Relaxed structures: P63mc GaN(11-20) on I-4 Cu2ZnSnS4(100)

2 cells of GaN(11-20) on 1 of Cu2ZnSnS4(100), with [1-100] along [010]; the film is strained by +3.9% and −2.1% in the plane and +0.0% along its normal. The learned potential PET-MAD placed the film on the substrate, for up to three pairs of terminations. DFT then relaxed up to 6 Å on each side of the interface, with the rest of the substrate held and the rest of the film rigid, and the same atoms of each slab alone.

The interface (18 Cu, 48 Ga, 48 N, 36 S, 9 Sn and 9 Zn atoms), relaxed in r2SCAN+rVV10:
168
Lattice="5.3958 0 0 0 10.7689 0 0 0 56" pbc="T T F"
S 1.843 4.797 6.815
S 3.369 6.274 6.919
Sn 2.123 8.341 8.03
Zn 5.387 5.524 8.205
Cu 2.264 3.329 8.405
Cu 0.347 10.395 8.795
S 1.499 1.409 9.338
S 4.068 4.079 9.491
S 4.008 9.297 9.503
S 1.252 6.74 9.713
Cu 2.706 5.37 10.808
Zn 2.773 10.751 10.801
Sn 0.036 2.68 10.893
Cu 5.345 8.118 10.956
S 4.066 6.667 12.16
S 1.294 9.521 12.17
S 4.011 1.289 12.286
S 1.458 4.083 12.269
Cu 0 0 13.566
Cu 2.698 2.692 13.566
Zn 0 5.385 13.566
Sn 2.698 8.077 13.566
S 1.393 1.3 14.836
S 3.968 4.085 14.871
S 1.305 6.684 14.993
S 4.125 9.469 14.958
Zn 2.698 0 16.264
Sn 0 2.692 16.264
Cu 2.698 5.385 16.264
Cu 0 8.077 16.264
S 4.091 6.684 17.534
S 1.27 9.469 17.569
S 4.003 1.3 17.691
S 1.428 4.085 17.656
Cu 0 0 18.961
Cu 2.698 2.692 18.961
Zn 0 5.385 18.961
Sn 2.698 8.077 18.961
S 1.393 1.3 20.232
S 3.968 4.085 20.267
S 1.305 6.684 20.389
S 4.125 9.469 20.354
Zn 2.698 0 21.659
Sn 0 2.692 21.659
Cu 2.698 5.385 21.659
Cu 0 8.077 21.659
S 4.091 6.684 22.93
S 1.27 9.469 22.964
S 4.003 1.3 23.087
S 1.428 4.085 23.052
Cu 0 0 24.357
Cu 2.698 2.692 24.357
Zn 0 5.385 24.357
Sn 2.698 8.077 24.357
S 1.367 1.281 25.612
S 4.01 4.033 25.644
S 1.245 6.748 25.765
S 4.091 9.525 25.757
Cu 2.688 5.402 26.897
Sn 5.345 2.584 27.105
Cu 0.04 8.194 27.125
Zn 2.566 10.724 27.079
S 1.638 3.867 28.224
S 3.909 6.854 28.169
S 1.269 9.525 28.539
S 3.912 1.152 28.652
Zn 0.205 5.544 28.84
Sn 3.202 8.682 29.941
Cu 5.093 10.545 30.118
Cu 2.936 2.413 30.244
S 4.473 4.181 30.326
S 1.459 6.512 30.513
Ga 2.814 5.134 31.623
N 0.281 0.935 31.721
Ga 2.124 0.44 31.827
Ga 0.3 2.885 31.805
N 2.141 3.331 31.805
N 0.355 6.8 31.759
Ga 0.295 8.701 31.776
N 2.151 9.257 31.782
N 3.157 6.285 33.23
Ga 5.029 5.716 33.271
Ga 3.033 8.333 33.28
Ga 4.864 0.293 33.371
N 3.079 0.978 33.41
Ga 3.089 2.913 33.43
N 4.895 3.689 33.388
N 4.813 9.108 33.42
N 0.391 0.979 34.942
Ga 2.256 5.653 34.876
N 0.437 6.358 34.909
Ga 0.377 8.341 34.929
N 2.188 9.011 34.915
Ga 2.183 0.232 34.956
Ga 0.402 2.973 34.951
N 2.205 3.674 34.961
Ga 4.898 0.261 36.519
N 3.089 0.961 36.516
Ga 3.102 2.958 36.527
N 4.907 3.662 36.528
Ga 4.921 5.649 36.497
N 3.107 6.345 36.491
Ga 3.092 8.33 36.506
N 4.9 9.039 36.519
Ga 2.207 0.263 38.097
N 0.395 0.963 38.097
Ga 0.402 2.955 38.097
N 2.215 3.656 38.097
Ga 2.207 5.647 38.097
N 0.395 6.347 38.097
Ga 0.402 8.339 38.097
N 2.215 9.041 38.097
Ga 4.905 0.263 39.688
N 3.093 0.963 39.688
Ga 3.1 2.955 39.688
N 4.913 3.656 39.687
Ga 4.905 5.647 39.688
N 3.093 6.347 39.688
Ga 3.1 8.339 39.688
N 4.913 9.041 39.687
Ga 2.207 0.263 41.279
N 0.395 0.963 41.278
Ga 0.402 2.955 41.278
N 2.215 3.656 41.278
Ga 2.207 5.647 41.279
N 0.395 6.347 41.278
Ga 0.402 8.339 41.278
N 2.215 9.041 41.278
Ga 4.905 0.263 42.869
N 3.093 0.963 42.869
Ga 3.1 2.955 42.869
N 4.913 3.656 42.868
Ga 4.905 5.647 42.869
N 3.093 6.347 42.869
Ga 3.1 8.339 42.869
N 4.913 9.041 42.868
Ga 2.207 0.263 44.46
N 0.395 0.963 44.46
Ga 0.402 2.955 44.459
N 2.215 3.656 44.459
Ga 2.207 5.647 44.46
N 0.395 6.347 44.46
Ga 0.402 8.339 44.459
N 2.215 9.041 44.459
Ga 4.898 0.255 46.025
Ga 3.108 2.947 46.024
Ga 4.898 5.64 46.025
Ga 3.108 8.332 46.024
N 3.084 0.954 46.051
N 4.922 3.648 46.051
N 3.084 6.338 46.051
N 4.922 9.032 46.051
N 0.394 0.963 47.645
N 2.215 3.655 47.643
N 0.394 6.348 47.645
N 2.215 9.04 47.643
Ga 2.187 0.262 47.677
Ga 0.422 2.955 47.679
Ga 2.187 5.647 47.677
Ga 0.422 8.34 47.679
Ga 4.712 0.119 48.996
Ga 3.291 2.811 48.997
Ga 4.712 5.503 48.996
Ga 3.291 8.195 48.997
N 3.091 0.991 49.212
N 4.912 3.685 49.213
N 3.091 6.375 49.212
N 4.912 9.069 49.213

The strained slab of P63mc GaN(11-20) alone (48 Ga and 48 N atoms), relaxed in r2SCAN+rVV10:
96
Lattice="5.3958 0 0 0 10.7689 0 0 0 30.72" pbc="T T F"
N 0.395 0.998 6.635
N 2.205 3.69 6.635
N 0.395 6.383 6.635
N 2.205 9.075 6.635
Ga 2.016 0.126 6.841
Ga 0.584 2.818 6.841
Ga 2.016 5.511 6.841
Ga 0.584 8.203 6.841
Ga 4.883 0.271 8.166
N 3.091 0.973 8.2
Ga 3.112 2.963 8.165
N 4.905 3.666 8.2
Ga 4.883 5.655 8.166
N 3.091 6.358 8.2
Ga 3.112 8.348 8.165
N 4.905 9.05 8.2
Ga 2.197 0.264 9.815
N 0.383 0.962 9.798
Ga 0.403 2.956 9.815
N 2.217 3.655 9.797
Ga 2.197 5.649 9.815
N 0.383 6.347 9.798
Ga 0.403 8.341 9.815
N 2.217 9.039 9.797
Ga 4.901 0.268 11.382
N 3.09 0.969 11.388
Ga 3.095 2.961 11.382
N 4.905 3.661 11.387
Ga 4.901 5.652 11.382
N 3.09 6.354 11.388
Ga 3.095 8.345 11.382
N 4.905 9.045 11.387
Ga 2.202 0.267 12.971
N 0.39 0.967 12.971
Ga 0.397 2.959 12.971
N 2.211 3.66 12.97
Ga 2.202 5.652 12.971
N 0.39 6.352 12.971
Ga 0.397 8.343 12.971
N 2.211 9.045 12.97
Ga 4.9 0.267 14.562
N 3.088 0.967 14.562
Ga 3.095 2.959 14.561
N 4.908 3.66 14.561
Ga 4.9 5.652 14.562
N 3.088 6.352 14.562
Ga 3.095 8.343 14.561
N 4.908 9.045 14.561
Ga 2.202 0.267 16.153
N 0.39 0.967 16.152
Ga 0.397 2.959 16.152
N 2.211 3.66 16.152
Ga 2.202 5.652 16.153
N 0.39 6.352 16.152
Ga 0.397 8.343 16.152
N 2.211 9.045 16.152
Ga 4.9 0.267 17.743
N 3.088 0.967 17.743
Ga 3.095 2.959 17.743
N 4.908 3.66 17.742
Ga 4.9 5.652 17.743
N 3.088 6.352 17.743
Ga 3.095 8.343 17.743
N 4.908 9.045 17.742
Ga 2.202 0.267 19.334
N 0.39 0.967 19.334
Ga 0.397 2.959 19.333
N 2.211 3.66 19.333
Ga 2.202 5.652 19.334
N 0.39 6.352 19.334
Ga 0.397 8.343 19.333
N 2.211 9.045 19.333
Ga 4.893 0.26 20.898
N 3.079 0.958 20.925
Ga 3.103 2.951 20.898
N 4.917 3.652 20.925
Ga 4.893 5.644 20.898
N 3.079 6.343 20.925
Ga 3.103 8.336 20.898
N 4.917 9.036 20.925
N 0.389 0.968 22.519
N 2.21 3.66 22.517
N 0.389 6.352 22.519
N 2.21 9.044 22.517
Ga 2.182 0.267 22.551
Ga 0.417 2.959 22.553
Ga 2.182 5.651 22.551
Ga 0.417 8.344 22.553
Ga 4.707 0.123 23.87
Ga 3.286 2.815 23.871
Ga 4.707 5.507 23.87
Ga 3.286 8.2 23.871
N 3.086 0.995 24.086
N 4.907 3.689 24.087
N 3.086 6.38 24.086
N 4.907 9.073 24.087

The interface (18 Cu, 48 Ga, 48 N, 36 S, 9 Sn and 9 Zn atoms), relaxed in r2SCAN+rVV10:
168
Lattice="5.3958 0 0 0 10.7689 0 0 0 57.6" pbc="T T F"
S 1.429 9.623 6.843
S 3.938 6.584 6.908
Sn 2.661 8.156 8.156
Cu 0.255 10.191 8.55
Zn 5.148 5.97 8.607
Cu 2.686 2.675 9.375
S 1.24 1.166 9.701
S 4.138 4.163 9.753
S 4.058 9.38 9.832
S 1.423 6.748 9.851
Cu 2.729 5.372 11.128
Cu 0.019 8.05 11.112
Zn 2.709 10.719 11.126
Sn 0.029 2.676 11.216
S 4.102 6.687 12.428
S 1.262 9.462 12.466
S 3.975 1.28 12.59
S 1.463 4.11 12.562
Cu 0 0 13.854
Cu 2.698 2.692 13.854
Zn 0 5.385 13.854
Sn 2.698 8.077 13.854
S 1.393 1.3 15.124
S 3.968 4.085 15.159
S 4.125 9.469 15.247
S 1.305 6.684 15.281
Zn 2.698 0 16.552
Sn 0 2.692 16.552
Cu 2.698 5.385 16.552
Cu 0 8.077 16.552
S 4.091 6.684 17.822
S 1.428 4.085 17.945
S 1.27 9.469 17.857
S 4.003 1.3 17.979
Cu 0 0 19.25
Cu 2.698 2.692 19.25
Zn 0 5.385 19.25
Sn 2.698 8.077 19.25
S 1.393 1.3 20.52
S 3.968 4.085 20.555
S 4.125 9.469 20.643
S 1.305 6.684 20.677
Zn 2.698 0 21.948
Sn 0 2.692 21.948
Cu 2.698 5.385 21.948
Cu 0 8.077 21.948
S 4.091 6.684 23.218
S 1.428 4.085 23.34
S 1.27 9.469 23.253
S 4.003 1.3 23.375
Cu 0 0 24.646
Cu 2.698 2.692 24.646
Zn 0 5.385 24.646
Sn 2.698 8.077 24.646
S 1.439 1.257 25.917
S 3.923 4.121 25.945
S 4.128 9.468 26.045
S 1.316 6.673 26.079
Sn 5.359 2.657 27.239
Cu 5.391 8.052 27.34
Cu 2.69 5.379 27.427
Zn 2.696 10.717 27.421
S 1.236 4.123 28.712
S 4.037 6.784 28.663
S 1.319 9.349 28.69
S 4.169 1.198 28.809
Cu 2.705 2.681 29.211
Zn 0.173 5.849 29.974
Cu 5.201 10.219 29.993
Sn 2.75 8.171 30.36
S 1.913 6.129 31.319
S 3.676 10.018 31.528
N 4.489 6.84 33.241
N 4.545 1.41 33.293
N 0.898 4.128 33.296
N 0.969 9.481 33.291
Ga 0.768 6.016 33.426
Ga 4.643 8.713 33.372
Ga 0.786 0.535 33.511
Ga 4.695 3.245 33.52
Ga 3.621 0.684 34.841
Ga 1.826 3.404 34.818
Ga 3.614 6.114 34.79
Ga 1.85 8.773 34.833
N 1.834 1.409 34.858
N 3.618 4.105 34.851
N 1.81 6.79 34.863
N 3.649 9.479 34.873
N 4.507 6.778 36.436
Ga 0.933 0.695 36.475
N 4.516 1.401 36.45
Ga 4.523 3.397 36.469
N 0.942 4.087 36.45
Ga 0.927 6.083 36.458
Ga 4.536 8.771 36.457
N 0.953 9.476 36.455
Ga 3.636 0.695 38.035
N 1.827 1.402 38.041
Ga 1.825 3.393 38.033
N 3.634 4.096 38.04
Ga 3.631 6.09 38.027
N 1.819 6.784 38.038
Ga 1.831 8.775 38.035
N 3.642 9.475 38.039
Ga 0.935 0.698 39.622
N 4.518 1.398 39.622
Ga 4.525 3.39 39.622
N 0.943 4.092 39.621
Ga 0.935 6.083 39.622
N 4.518 6.783 39.622
Ga 4.525 8.774 39.622
N 0.943 9.476 39.621
Ga 3.633 0.698 41.213
N 1.82 1.398 41.212
Ga 1.827 3.39 41.212
N 3.641 4.092 41.212
Ga 3.633 6.083 41.213
N 1.82 6.783 41.212
Ga 1.827 8.774 41.212
N 3.641 9.476 41.212
Ga 0.935 0.698 42.803
N 4.518 1.398 42.803
Ga 4.525 3.39 42.803
N 0.943 4.092 42.803
Ga 0.935 6.083 42.803
N 4.518 6.783 42.803
Ga 4.525 8.774 42.803
N 0.943 9.476 42.803
Ga 3.633 0.698 44.394
N 1.82 1.398 44.394
Ga 1.827 3.39 44.393
N 3.641 4.092 44.393
Ga 3.633 6.083 44.394
N 1.82 6.783 44.394
Ga 1.827 8.774 44.393
N 3.641 9.476 44.393
Ga 0.935 0.698 45.985
N 4.518 1.398 45.984
Ga 4.525 3.39 45.984
N 0.943 4.092 45.984
Ga 0.935 6.083 45.985
N 4.518 6.783 45.984
Ga 4.525 8.774 45.984
N 0.943 9.476 45.984
Ga 3.626 0.691 47.549
Ga 1.836 3.383 47.548
Ga 3.626 6.075 47.549
Ga 1.836 8.767 47.548
N 1.812 1.389 47.576
N 3.65 4.083 47.576
N 1.812 6.774 47.576
N 3.65 9.467 47.576
Ga 0.915 0.698 49.202
N 4.518 1.399 49.169
Ga 4.545 3.391 49.204
N 0.943 4.091 49.167
Ga 0.915 6.082 49.202
N 4.518 6.783 49.169
Ga 4.545 8.775 49.204
N 0.943 9.475 49.167
Ga 3.44 0.554 50.521
Ga 2.019 3.246 50.522
Ga 3.44 5.939 50.521
Ga 2.019 8.631 50.522
N 1.819 1.426 50.736
N 3.639 4.12 50.738
N 1.819 6.811 50.736
N 3.639 9.505 50.738
